Relaxed structures from a DFT study of these cases:
- a 2-atom Rh cluster on β-Si3N4(10-10) with 4.5 NH2 and 4.5 NH per nm²
- a single Rh adatom on β-Si3N4(10-10) with 4.5 NH2 and 4.5 NH per nm²
- a 3-atom Rh cluster on β-Si3N4(10-10) with 4.5 NH2 and 4.5 NH per nm²
- a 4-atom Rh cluster on β-Si3N4(10-10) with 4.5 NH2 and 4.5 NH per nm²
- a 5-atom Rh cluster on β-Si3N4(10-10) with 4.5 NH2 and 4.5 NH per nm²
- a 6-atom Rh cluster on β-Si3N4(10-10) with 4.5 NH2 and 4.5 NH per nm²

They can include metastable forms and reference structures, such as a clean host or a free molecule. Learned potentials proposed many of the starting structures, and made any amorphous part.

A slab (H30N54Rh3Si36, net moment 3 μB), relaxed in PBEsol with the first 48 atoms held:
123
Lattice="11.5584 0 0 -1.5723 11.451 0 0 0 27.6" pbc="T T F"
H 10.956 0.417 2
H 8.768 2.326 2
H 6.58 4.234 2
H 4.391 6.142 2
H 2.203 8.051 2
H 0.014 9.96 2
H 4.838 0.961 3.159
H 2.649 2.87 3.159
H 0.461 4.778 3.159
H 9.831 6.686 3.159
H 7.642 8.595 3.159
H 5.454 10.504 3.159
Si 10.872 0.317 3.477
Si 8.683 2.225 3.477
Si 6.495 4.134 3.477
Si 4.306 6.042 3.477
Si 2.118 7.951 3.477
Si -0.071 9.859 3.477
N 5.232 0.477 3.956
N 9.247 0.663 3.975
N 3.044 2.386 3.956
N 7.058 2.571 3.975
N 0.855 4.294 3.956
N 4.87 4.48 3.975
N 10.225 6.203 3.956
N 2.681 6.388 3.975
N 8.037 8.111 3.956
N 0.493 8.297 3.975
N 5.848 10.02 3.956
N 9.863 10.205 3.975
N 0.355 1.511 4.179
N 9.725 3.42 4.179
N 7.536 5.328 4.179
N 5.348 7.237 4.179
N 3.159 9.145 4.179
N 0.971 11.054 4.179
Si 1.998 1.186 4.629
Si -0.19 3.095 4.629
Si 9.18 5.004 4.629
Si 6.991 6.912 4.629
Si 4.803 8.82 4.629
Si 2.614 10.729 4.629
Si 6.138 1.516 4.997
Si 3.95 3.425 4.997
Si 1.761 5.333 4.997
Si -0.427 7.242 4.997
Si 8.943 9.15 4.997
Si 6.754 11.059 4.997
N 2.878 4.409 5.941
N 0.684 6.303 5.935
N 10.046 8.226 5.934
N 7.86 10.137 5.947
N 7.263 0.61 5.961
N 5.071 2.51 5.956
N 2.111 1.259 6.373
N -0.057 3.203 6.374
N 9.328 5.139 6.378
N 7.107 7.025 6.372
N 4.908 8.912 6.363
N 2.711 10.81 6.365
Si 1.057 2.264 7.325
Si 10.448 4.215 7.328
Si 8.247 6.115 7.319
Si 6.029 8.005 7.328
Si 3.838 9.9 7.327
Si 3.219 0.325 7.351
Si 7.388 0.753 7.691
Si 5.194 2.633 7.684
Si 3.01 4.559 7.658
Si 0.864 6.547 7.654
Si 10.271 8.435 7.655
Si 7.999 10.301 7.665
N 0.391 8.176 7.895
N 2.493 6.14 8.104
N 9.643 10 8.079
N 9.024 0.42 8.184
N 6.831 2.328 8.203
N 4.636 4.212 8.156
N 4.128 1.442 8.318
N 1.936 3.375 8.333
N 9.186 7.2 8.343
N 7.005 9.041 8.325
N 4.782 10.981 8.291
N 0.174 1.25 8.426
N 9.534 3.173 8.378
N 7.326 5.09 8.382
N -0.169 5.286 8.367
N 5.146 6.992 8.439
N 2.992 8.914 8.449
N 0.786 10.801 8.502
Si 10.1 1.598 8.877
Si 7.909 3.523 8.873
H 0.475 4.665 8.894
Si 5.683 5.402 8.853
Si 3.472 7.336 8.875
H 8.479 7.735 8.884
Si -0.851 11.099 8.883
H 2.353 2.883 9.127
Si 1.328 9.199 9.117
H 6.601 9.236 9.241
H 4.332 1.081 9.251
H 4.638 10.907 9.297
Rh 10.501 6.598 9.999
N 10.042 1.401 10.609
N 7.912 3.312 10.601
N 5.44 5.167 10.559
N 3.286 7.107 10.628
N -1.09 10.912 10.634
Rh 1.292 7.796 10.836
Rh -0.929 8.79 10.796
N 2.086 9.717 10.843
H 5.089 4.266 10.878
H 3.596 6.163 10.898
H 3.107 9.803 10.928
H 9.566 11.364 10.917
H 9.116 1.704 10.953
H 6.997 3.408 11.04
H 10.718 2.026 11.062
H 8.55 3.979 11.055
H 6.107 5.561 11.222
H 3.889 7.738 11.172
H -0.344 11.363 11.174
H 1.631 10.273 11.569

A slab (H30N54Rh3Si36, net moment 3 μB), relaxed in rev-vdW-DF2 with the first 48 atoms held:
123
Lattice="11.5584 0 0 -1.5723 11.451 0 0 0 27.6" pbc="T T F"
H 10.956 0.417 2
H 8.768 2.326 2
H 6.58 4.234 2
H 4.391 6.142 2
H 2.203 8.051 2
H 0.014 9.96 2
H 4.838 0.961 3.159
H 2.649 2.87 3.159
H 0.461 4.778 3.159
H 9.831 6.686 3.159
H 7.642 8.595 3.159
H 5.454 10.504 3.159
Si 10.872 0.317 3.477
Si 8.683 2.225 3.477
Si 6.495 4.134 3.477
Si 4.306 6.042 3.477
Si 2.118 7.951 3.477
Si -0.071 9.859 3.477
N 5.232 0.477 3.956
N 9.247 0.663 3.975
N 3.044 2.386 3.956
N 7.058 2.571 3.975
N 0.855 4.294 3.956
N 4.87 4.48 3.975
N 10.225 6.203 3.956
N 2.681 6.388 3.975
N 8.037 8.111 3.956
N 0.493 8.297 3.975
N 5.848 10.02 3.956
N 9.863 10.205 3.975
N 0.355 1.511 4.179
N 9.725 3.42 4.179
N 7.536 5.328 4.179
N 5.348 7.237 4.179
N 3.159 9.145 4.179
N 0.971 11.054 4.179
Si 1.998 1.186 4.629
Si -0.19 3.095 4.629
Si 9.18 5.004 4.629
Si 6.991 6.912 4.629
Si 4.803 8.82 4.629
Si 2.614 10.729 4.629
Si 6.138 1.516 4.997
Si 3.95 3.425 4.997
Si 1.761 5.333 4.997
Si -0.427 7.242 4.997
Si 8.943 9.15 4.997
Si 6.754 11.059 4.997
N 2.875 4.407 5.947
N 0.684 6.307 5.939
N 10.046 8.223 5.936
N 7.261 0.607 5.964
N 5.068 2.507 5.96
N 7.861 10.137 5.952
N 2.104 1.254 6.377
N -0.062 3.195 6.378
N 9.329 5.139 6.383
N 7.107 7.022 6.376
N 4.916 8.914 6.364
N 2.71 10.808 6.368
Si 1.055 2.263 7.335
Si 10.449 4.216 7.339
Si 8.25 6.117 7.331
Si 6.037 8.009 7.336
Si 3.851 9.907 7.326
Si 3.219 0.327 7.356
Si 7.395 0.759 7.697
Si 5.198 2.638 7.691
Si 3.014 4.559 7.669
Si 0.859 6.545 7.662
Si 10.268 8.431 7.658
Si 8.008 10.304 7.675
N 0.379 8.168 7.944
N 2.492 6.142 8.116
N 9.654 9.999 8.089
N 9.034 0.427 8.187
N 6.838 2.335 8.203
N 4.644 4.219 8.164
N 4.138 1.436 8.321
N 1.945 3.369 8.335
N 7.001 9.053 8.329
N 4.787 10.986 8.299
N 9.543 3.182 8.409
N 7.334 5.096 8.406
N -0.176 5.295 8.366
N 9.192 7.2 8.354
N 3.01 8.905 8.438
N 0.179 1.259 8.458
N 5.157 6.996 8.46
N 0.782 10.799 8.509
Si 10.1 1.604 8.902
Si 7.911 3.525 8.896
Si 5.69 5.404 8.88
Si 3.488 7.329 8.876
H 8.515 7.706 8.947
Si -0.853 11.105 8.895
H 0.416 4.709 8.971
Si 1.381 9.22 9.099
H 2.292 2.926 9.186
H 4.293 1.117 9.278
H 6.633 9.217 9.266
H 4.618 10.936 9.303
Rh 10.426 6.555 10.149
N 10.036 1.384 10.633
N 7.883 3.291 10.621
N 5.429 5.18 10.582
N 3.194 7.131 10.625
N -1.087 10.864 10.648
N 2.116 9.821 10.827
H 5.044 4.3 10.912
H 3.348 6.161 10.915
Rh 1.185 7.914 10.875
H 9.585 11.335 10.934
H 9.101 1.616 10.989
H 6.961 3.356 11.047
Rh -1.099 8.736 11.032
H 3.13 9.823 10.984
H 10.681 2.019 11.115
H 8.505 3.942 11.116
H 3.83 7.686 11.211
H -0.34 11.295 11.204
H 6.062 5.593 11.267
H 1.675 10.447 11.501

A slab (H30N54Rh3Si36, net moment 3 μB), relaxed in PBEsol with the first 48 atoms held:
123
Lattice="11.5584 0 0 -1.5723 11.451 0 0 0 27.6" pbc="T T F"
H 10.956 0.417 2
H 8.768 2.326 2
H 6.58 4.234 2
H 4.391 6.142 2
H 2.203 8.051 2
H 0.014 9.96 2
H 4.838 0.961 3.159
H 2.649 2.87 3.159
H 0.461 4.778 3.159
H 9.831 6.686 3.159
H 7.642 8.595 3.159
H 5.454 10.504 3.159
Si 10.872 0.317 3.477
Si 8.683 2.225 3.477
Si 6.495 4.134 3.477
Si 4.306 6.042 3.477
Si 2.118 7.951 3.477
Si -0.071 9.859 3.477
N 5.232 0.477 3.956
N 9.247 0.663 3.975
N 3.044 2.386 3.956
N 7.058 2.571 3.975
N 0.855 4.294 3.956
N 4.87 4.48 3.975
N 10.225 6.203 3.956
N 2.681 6.388 3.975
N 8.037 8.111 3.956
N 0.493 8.297 3.975
N 5.848 10.02 3.956
N 9.863 10.205 3.975
N 0.355 1.511 4.179
N 9.725 3.42 4.179
N 7.536 5.328 4.179
N 5.348 7.237 4.179
N 3.159 9.145 4.179
N 0.971 11.054 4.179
Si 1.998 1.186 4.629
Si -0.19 3.095 4.629
Si 9.18 5.004 4.629
Si 6.991 6.912 4.629
Si 4.803 8.82 4.629
Si 2.614 10.729 4.629
Si 6.138 1.516 4.997
Si 3.95 3.425 4.997
Si 1.761 5.333 4.997
Si -0.427 7.242 4.997
Si 8.943 9.15 4.997
Si 6.754 11.059 4.997
N 0.689 6.322 5.939
N 10.065 8.236 5.928
N 7.26 0.604 5.963
N 5.07 2.513 5.96
N 2.876 4.418 5.952
N 7.865 10.133 5.955
N 2.117 1.268 6.368
N -0.061 3.194 6.369
N 9.326 5.134 6.374
N 7.096 7.01 6.361
N 4.898 8.905 6.363
N 2.715 10.807 6.367
Si 3.236 0.354 7.338
Si 1.056 2.263 7.327
Si 10.417 4.176 7.324
Si 8.214 6.082 7.311
Si 6.025 7.995 7.322
Si 3.842 9.901 7.332
Si 10.208 8.408 7.638
Si 7.393 0.746 7.701
Si 5.203 2.653 7.697
Si 3.014 4.566 7.68
Si 0.84 6.477 7.657
Si 8 10.281 7.683
N 2.461 6.149 8.142
N 0.278 8.052 8.073
N 9.65 9.958 8.12
N 9.033 0.394 8.193
N 6.84 2.323 8.199
N 4.635 4.231 8.174
N 4.129 1.455 8.317
N 1.927 3.379 8.329
N 9.139 7.199 8.306
N 6.981 9.041 8.307
N 4.766 10.98 8.304
N 0.173 1.24 8.418
N 9.517 3.131 8.36
N 7.313 5.058 8.364
N -0.193 5.235 8.362
N 5.143 6.98 8.413
N 2.959 8.897 8.451
N 0.785 10.793 8.463
Si 10.088 1.589 8.9
Si 7.918 3.527 8.899
H 0.446 4.6 8.882
Si 5.7 5.401 8.903
Si 3.516 7.306 8.911
Si 1.305 9.188 8.905
Si -0.875 11.111 8.901
H 8.5 7.652 8.987
H 2.271 2.948 9.19
H 4.347 1.107 9.25
H 6.806 9.016 9.313
H 4.811 10.761 9.297
Rh 10.157 6.233 9.891
N 1.07 8.758 10.545
N 9.899 1.559 10.617
N 5.716 5.144 10.602
N 3.464 6.99 10.607
N -1.226 10.88 10.576
N 7.847 3.385 10.656
H 0.205 8.233 10.784
H 10.144 9.899 10.834
H 8.227 2.459 10.943
H 10.359 0.726 11.012
H 6.87 3.551 10.965
H 4.829 5.404 11.05
H 2.537 7.209 10.993
H 10.269 2.407 11.071
H 6.521 5.602 11.076
H 4.172 7.485 11.153
H 1.392 9.332 11.322
H -0.604 11.299 11.269
Rh 8.966 4.939 11.55
Rh 9.218 7.279 11.809

A slab (H30N54Rh3Si36, net moment 3 μB), relaxed in rev-vdW-DF2 with the first 48 atoms held:
123
Lattice="11.5584 0 0 -1.5723 11.451 0 0 0 27.6" pbc="T T F"
H 10.956 0.417 2
H 8.768 2.326 2
H 6.58 4.234 2
H 4.391 6.142 2
H 2.203 8.051 2
H 0.014 9.96 2
H 4.838 0.961 3.159
H 2.649 2.87 3.159
H 0.461 4.778 3.159
H 9.831 6.686 3.159
H 7.642 8.595 3.159
H 5.454 10.504 3.159
Si 10.872 0.317 3.477
Si 8.683 2.225 3.477
Si 6.495 4.134 3.477
Si 4.306 6.042 3.477
Si 2.118 7.951 3.477
Si -0.071 9.859 3.477
N 5.232 0.477 3.956
N 9.247 0.663 3.975
N 3.044 2.386 3.956
N 7.058 2.571 3.975
N 0.855 4.294 3.956
N 4.87 4.48 3.975
N 10.225 6.203 3.956
N 2.681 6.388 3.975
N 8.037 8.111 3.956
N 0.493 8.297 3.975
N 5.848 10.02 3.956
N 9.863 10.205 3.975
N 0.355 1.511 4.179
N 9.725 3.42 4.179
N 7.536 5.328 4.179
N 5.348 7.237 4.179
N 3.159 9.145 4.179
N 0.971 11.054 4.179
Si 1.998 1.186 4.629
Si -0.19 3.095 4.629
Si 9.18 5.004 4.629
Si 6.991 6.912 4.629
Si 4.803 8.82 4.629
Si 2.614 10.729 4.629
Si 6.138 1.516 4.997
Si 3.95 3.425 4.997
Si 1.761 5.333 4.997
Si -0.427 7.242 4.997
Si 8.943 9.15 4.997
Si 6.754 11.059 4.997
N 0.686 6.32 5.944
N 10.064 8.233 5.931
N 7.259 0.602 5.966
N 5.069 2.51 5.963
N 2.874 4.415 5.957
N 7.864 10.132 5.957
N 2.11 1.266 6.37
N -0.069 3.189 6.374
N 9.32 5.13 6.38
N 7.094 7.008 6.368
N 4.895 8.905 6.367
N 2.712 10.807 6.369
Si 3.235 0.357 7.342
Si 1.054 2.263 7.336
Si 10.416 4.176 7.334
Si 8.216 6.085 7.323
Si 6.024 7.998 7.332
Si 3.842 9.904 7.339
Si 10.213 8.412 7.642
Si 7.397 0.75 7.707
Si 5.207 2.659 7.703
Si 3.017 4.57 7.689
Si 0.843 6.484 7.664
Si 8.004 10.287 7.688
N 0.285 8.062 8.082
N 9.657 9.965 8.122
N 9.042 0.405 8.194
N 6.848 2.331 8.2
N 4.643 4.24 8.177
N 2.464 6.156 8.151
N 4.139 1.455 8.315
N 1.933 3.379 8.329
N 9.143 7.204 8.318
N 6.984 9.046 8.314
N 4.777 10.978 8.308
N 0.178 1.248 8.443
N 9.525 3.142 8.395
N 7.322 5.068 8.396
N -0.211 5.257 8.367
N 5.146 6.989 8.436
N 2.962 8.905 8.469
N 0.788 10.803 8.478
Si 10.092 1.592 8.924
Si 7.917 3.527 8.922
Si 5.703 5.407 8.923
Si 3.516 7.313 8.932
Si 1.308 9.198 8.922
Si -0.872 11.115 8.918
H 0.373 4.658 8.97
H 8.495 7.665 8.977
H 2.194 3.007 9.243
H 4.252 1.188 9.292
H 6.763 9.068 9.311
H 4.74 10.829 9.315
Rh 10.131 6.251 9.979
N 9.894 1.54 10.642
N 5.692 5.134 10.623
N 3.452 6.987 10.628
N 1.077 8.784 10.567
N -1.221 10.868 10.593
N 7.835 3.371 10.683
H 0.225 8.262 10.831
H 10.144 9.895 10.86
H 10.312 0.692 11.043
H 8.198 2.445 10.969
H 6.862 3.525 10.993
H 2.528 7.177 11.026
H 10.273 2.366 11.122
H 4.793 5.348 11.063
H 6.462 5.604 11.129
H 4.157 7.466 11.192
H 1.424 9.354 11.335
H -0.617 11.299 11.292
Rh 8.97 4.922 11.658
Rh 9.172 7.292 11.913

A slab (H30N54Rh4Si36, net moment 4 μB), relaxed in r2SCAN+rVV10 with the first 48 atoms held:
124
Lattice="11.5584 0 0 -1.5723 11.451 0 0 0 27.6" pbc="T T F"
H 10.956 0.417 2
H 8.768 2.326 2
H 6.58 4.234 2
H 4.391 6.142 2
H 2.203 8.051 2
H 0.014 9.96 2
H 4.838 0.961 3.159
H 2.649 2.87 3.159
H 0.461 4.778 3.159
H 9.831 6.686 3.159
H 7.642 8.595 3.159
H 5.454 10.504 3.159
Si 10.872 0.317 3.477
Si 8.683 2.225 3.477
Si 6.495 4.134 3.477
Si 4.306 6.042 3.477
Si 2.118 7.951 3.477
Si -0.071 9.859 3.477
N 5.232 0.477 3.956
N 9.247 0.663 3.975
N 3.044 2.386 3.956
N 7.058 2.571 3.975
N 0.855 4.294 3.956
N 4.87 4.48 3.975
N 10.225 6.203 3.956
N 2.681 6.388 3.975
N 8.037 8.111 3.956
N 0.493 8.297 3.975
N 5.848 10.02 3.956
N 9.863 10.205 3.975
N 0.355 1.511 4.179
N 9.725 3.42 4.179
N 7.536 5.328 4.179
N 5.348 7.237 4.179
N 3.159 9.145 4.179
N 0.971 11.054 4.179
Si 1.998 1.186 4.629
Si -0.19 3.095 4.629
Si 9.18 5.004 4.629
Si 6.991 6.912 4.629
Si 4.803 8.82 4.629
Si 2.614 10.729 4.629
Si 6.138 1.516 4.997
Si 3.95 3.425 4.997
Si 1.761 5.333 4.997
Si -0.427 7.242 4.997
Si 8.943 9.15 4.997
Si 6.754 11.059 4.997
N 7.256 0.598 5.941
N 5.054 2.504 5.942
N 7.872 10.128 5.943
N 2.874 4.419 5.95
N 0.698 6.327 5.953
N 10.071 8.23 5.951
N 4.917 8.912 6.344
N 2.713 10.835 6.343
N 2.106 1.292 6.358
N -0.086 3.198 6.369
N 9.279 5.099 6.367
N 7.102 7.014 6.36
Si 3.248 0.393 7.309
Si 1.05 2.284 7.318
Si 10.417 4.196 7.324
Si 8.225 6.102 7.319
Si 6.052 8.023 7.309
Si 3.865 9.934 7.271
Si 7.38 0.731 7.678
Si 5.187 2.634 7.666
Si 3.005 4.553 7.675
Si 0.825 6.468 7.679
Si 10.187 8.362 7.679
Si 7.991 10.273 7.667
N 9.051 0.42 8.085
N 6.842 2.341 8.085
N 4.641 4.221 8.141
N 9.637 9.938 8.145
N 2.464 6.135 8.176
N 0.27 8.04 8.189
N 4.16 1.433 8.306
N 1.966 3.35 8.286
N -0.228 5.272 8.288
N 9.145 7.158 8.316
N 2.929 8.87 8.275
N 6.961 9.071 8.31
N 4.772 10.975 8.25
N 0.156 1.263 8.415
N 9.524 3.184 8.439
N 7.325 5.085 8.415
N 5.152 6.978 8.371
N 0.752 10.811 8.366
Si 10.059 1.587 8.836
Si 7.868 3.491 8.832
Si 5.68 5.399 8.839
Si 3.53 7.346 8.798
Si 1.337 9.259 8.798
Si -0.883 11.125 8.836
H 8.638 7.453 9.14
H 4.384 1.096 9.246
H -0.566 5.399 9.229
H 6.579 9.26 9.243
H 2.075 3.086 9.254
H 4.679 10.869 9.276
N 5.494 5.181 10.542
N -1.103 10.937 10.54
N 9.807 1.378 10.568
N 7.702 3.195 10.562
N 3.522 7.426 10.561
N 1.432 9.27 10.562
H 10.32 0.556 10.886
H 6.803 3.535 10.893
H 4.811 4.553 10.936
H 4.311 6.907 10.931
H 0.898 10.038 10.946
H 10.1 10.079 10.931
Rh 7.647 0.994 10.983
H 2.701 7.068 11.036
Rh 3.643 9.652 10.969
H 10.133 2.157 11.131
H 8.408 3.644 11.137
H 1.138 8.437 11.06
H 0.958 0.047 11.223
H 6.051 5.65 11.239
Rh 5.476 0.436 11.84
Rh 5.834 10.204 11.81

A slab (H30N54Rh4Si36), relaxed in r2SCAN+rVV10 with the first 48 atoms held:
124
Lattice="11.5584 0 0 -1.5723 11.451 0 0 0 27.6" pbc="T T F"
H 10.956 0.417 2
H 8.768 2.326 2
H 6.58 4.234 2
H 4.391 6.142 2
H 2.203 8.051 2
H 0.014 9.96 2
H 4.838 0.961 3.159
H 2.649 2.87 3.159
H 0.461 4.778 3.159
H 9.831 6.686 3.159
H 7.642 8.595 3.159
H 5.454 10.504 3.159
Si 10.872 0.317 3.477
Si 8.683 2.225 3.477
Si 6.495 4.134 3.477
Si 4.306 6.042 3.477
Si 2.118 7.951 3.477
Si -0.071 9.859 3.477
N 5.232 0.477 3.956
N 9.247 0.663 3.975
N 3.044 2.386 3.956
N 7.058 2.571 3.975
N 0.855 4.294 3.956
N 4.87 4.48 3.975
N 10.225 6.203 3.956
N 2.681 6.388 3.975
N 8.037 8.111 3.956
N 0.493 8.297 3.975
N 5.848 10.02 3.956
N 9.863 10.205 3.975
N 0.355 1.511 4.179
N 9.725 3.42 4.179
N 7.536 5.328 4.179
N 5.348 7.237 4.179
N 3.159 9.145 4.179
N 0.971 11.054 4.179
Si 1.998 1.186 4.629
Si -0.19 3.095 4.629
Si 9.18 5.004 4.629
Si 6.991 6.912 4.629
Si 4.803 8.82 4.629
Si 2.614 10.729 4.629
Si 6.138 1.516 4.997
Si 3.95 3.425 4.997
Si 1.761 5.333 4.997
Si -0.427 7.242 4.997
Si 8.943 9.15 4.997
Si 6.754 11.059 4.997
N 7.257 0.598 5.947
N 2.874 4.405 5.948
N 0.695 6.322 5.935
N 10.057 8.235 5.928
N 7.864 10.133 5.937
N 5.067 2.502 5.954
N 2.08 1.247 6.366
N -0.08 3.19 6.364
N 9.321 5.14 6.371
N 7.101 7.022 6.364
N 4.914 8.927 6.352
N 2.696 10.812 6.357
Si 3.196 0.32 7.332
Si 1.031 2.254 7.315
Si 10.419 4.192 7.318
Si 8.226 6.099 7.315
Si 6.021 8.001 7.31
Si 3.824 9.89 7.301
Si 10.212 8.428 7.64
Si 7.361 0.721 7.672
Si 5.186 2.623 7.683
Si 3.011 4.531 7.673
Si 0.858 6.495 7.654
Si 7.983 10.276 7.653
N 0.305 8.1 8.024
N 8.998 0.386 8.141
N 2.472 6.103 8.139
N 9.62 9.983 8.097
N 6.824 2.289 8.186
N 4.642 4.196 8.168
N 4.139 1.406 8.283
N 1.941 3.337 8.294
N -0.195 5.259 8.317
N 9.139 7.203 8.312
N 2.946 8.854 8.339
N 6.965 9.048 8.303
N 4.76 10.949 8.298
N 0.127 1.253 8.413
N 9.504 3.154 8.363
N 7.309 5.067 8.357
N 5.121 6.98 8.385
N 0.736 10.777 8.444
Si 10.04 1.578 8.828
Si 3.473 7.315 8.833
Si 7.869 3.509 8.852
Si 5.672 5.413 8.86
Si -0.885 11.109 8.857
H 0.285 4.734 9.042
H 8.508 7.646 8.977
Si 1.389 9.248 9.101
H 2.106 3.036 9.245
H 6.495 9.313 9.159
H 4.276 11.201 9.15
H 4.045 1.307 9.285
Rh -0.697 7 9.777
N 9.868 1.328 10.537
N 7.655 3.469 10.564
N 5.444 5.344 10.567
N 3.258 7.211 10.59
N 2.259 9.976 10.647
N -1.034 10.946 10.61
H 3.268 9.948 10.744
H 11.253 0.002 10.906
H 9.044 0.842 10.857
H 3.369 6.254 10.914
H 7.772 2.579 11.022
H 5.839 4.492 10.955
Rh 1.299 8.103 11.037
H 8.194 4.171 11.065
H 5.879 6.115 11.062
H 3.958 7.742 11.102
H -0.255 11.403 11.078
H 10.105 2.081 11.169
Rh -0.999 8.892 11.32
H 1.865 10.642 11.296
Rh -0.49 6.62 12.121

A slab (H30N54Rh4Si36, net moment 2 μB), relaxed in PBEsol with the first 48 atoms held:
124
Lattice="11.5584 0 0 -1.5723 11.451 0 0 0 27.6" pbc="T T F"
H 10.956 0.417 2
H 8.768 2.326 2
H 6.58 4.234 2
H 4.391 6.142 2
H 2.203 8.051 2
H 0.014 9.96 2
H 4.838 0.961 3.159
H 2.649 2.87 3.159
H 0.461 4.778 3.159
H 9.831 6.686 3.159
H 7.642 8.595 3.159
H 5.454 10.504 3.159
Si 10.872 0.317 3.477
Si 8.683 2.225 3.477
Si 6.495 4.134 3.477
Si 4.306 6.042 3.477
Si 2.118 7.951 3.477
Si -0.071 9.859 3.477
N 5.232 0.477 3.956
N 9.247 0.663 3.975
N 3.044 2.386 3.956
N 7.058 2.571 3.975
N 0.855 4.294 3.956
N 4.87 4.48 3.975
N 10.225 6.203 3.956
N 2.681 6.388 3.975
N 8.037 8.111 3.956
N 0.493 8.297 3.975
N 5.848 10.02 3.956
N 9.863 10.205 3.975
N 0.355 1.511 4.179
N 9.725 3.42 4.179
N 7.536 5.328 4.179
N 5.348 7.237 4.179
N 3.159 9.145 4.179
N 0.971 11.054 4.179
Si 1.998 1.186 4.629
Si -0.19 3.095 4.629
Si 9.18 5.004 4.629
Si 6.991 6.912 4.629
Si 4.803 8.82 4.629
Si 2.614 10.729 4.629
Si 6.138 1.516 4.997
Si 3.95 3.425 4.997
Si 1.761 5.333 4.997
Si -0.427 7.242 4.997
Si 8.943 9.15 4.997
Si 6.754 11.059 4.997
N 5.051 2.503 5.95
N 7.871 10.124 5.949
N 7.256 0.597 5.954
N 2.879 4.429 5.953
N 0.696 6.328 5.958
N 10.077 8.236 5.954
N 4.923 8.913 6.35
N 2.716 10.837 6.349
N 2.113 1.292 6.367
N -0.074 3.2 6.375
N 9.288 5.106 6.373
N 7.108 7.019 6.368
Si 3.256 0.396 7.322
Si 1.058 2.29 7.334
Si 10.425 4.2 7.331
Si 8.237 6.109 7.334
Si 6.06 8.03 7.322
Si 3.874 9.941 7.28
Si 7.385 0.737 7.706
Si 5.19 2.638 7.677
Si 2.999 4.554 7.685
Si 0.83 6.476 7.686
Si 10.191 8.359 7.687
Si 7.995 10.274 7.676
N 9.066 0.425 8.084
N 6.847 2.358 8.084
N 4.636 4.222 8.162
N 2.465 6.138 8.189
N 0.276 8.046 8.197
N 9.64 9.936 8.161
N 1.98 3.339 8.339
N -0.218 5.276 8.293
N 9.135 7.175 8.35
N 2.932 8.869 8.281
N 4.773 10.977 8.276
N 0.163 1.263 8.434
N 4.158 1.439 8.351
N 7.331 5.09 8.433
N 5.159 6.98 8.391
N 6.965 9.071 8.354
N 0.758 10.818 8.39
N 9.539 3.192 8.459
Si 3.535 7.348 8.816
Si 1.343 9.262 8.818
Si 10.063 1.59 8.858
Si 7.878 3.492 8.857
Si 5.686 5.399 8.856
Si -0.882 11.126 8.855
H 8.496 7.612 9.027
H 2.448 2.815 9.084
H 4.505 1.006 9.233
H 6.486 9.352 9.235
H -0.4 5.243 9.293
H 4.672 10.862 9.323
N 9.817 1.387 10.6
N 7.718 3.215 10.598
N 5.534 5.141 10.572
N 3.512 7.421 10.588
N 1.431 9.258 10.591
N -1.117 10.938 10.571
H 10.355 0.561 10.911
Rh 7.683 1.056 10.915
H 6.826 3.629 10.915
Rh 3.603 9.623 10.911
H 4.713 4.679 10.956
H 4.331 6.934 10.965
H 0.864 10.024 10.966
H 10.121 10.05 10.951
H 10.157 2.184 11.149
H 8.461 3.661 11.148
H 2.693 7.026 11.059
H 1.137 8.408 11.08
H 0.953 0.049 11.26
H 6.029 5.702 11.264
Rh 5.502 0.421 11.701
Rh 5.778 10.259 11.712
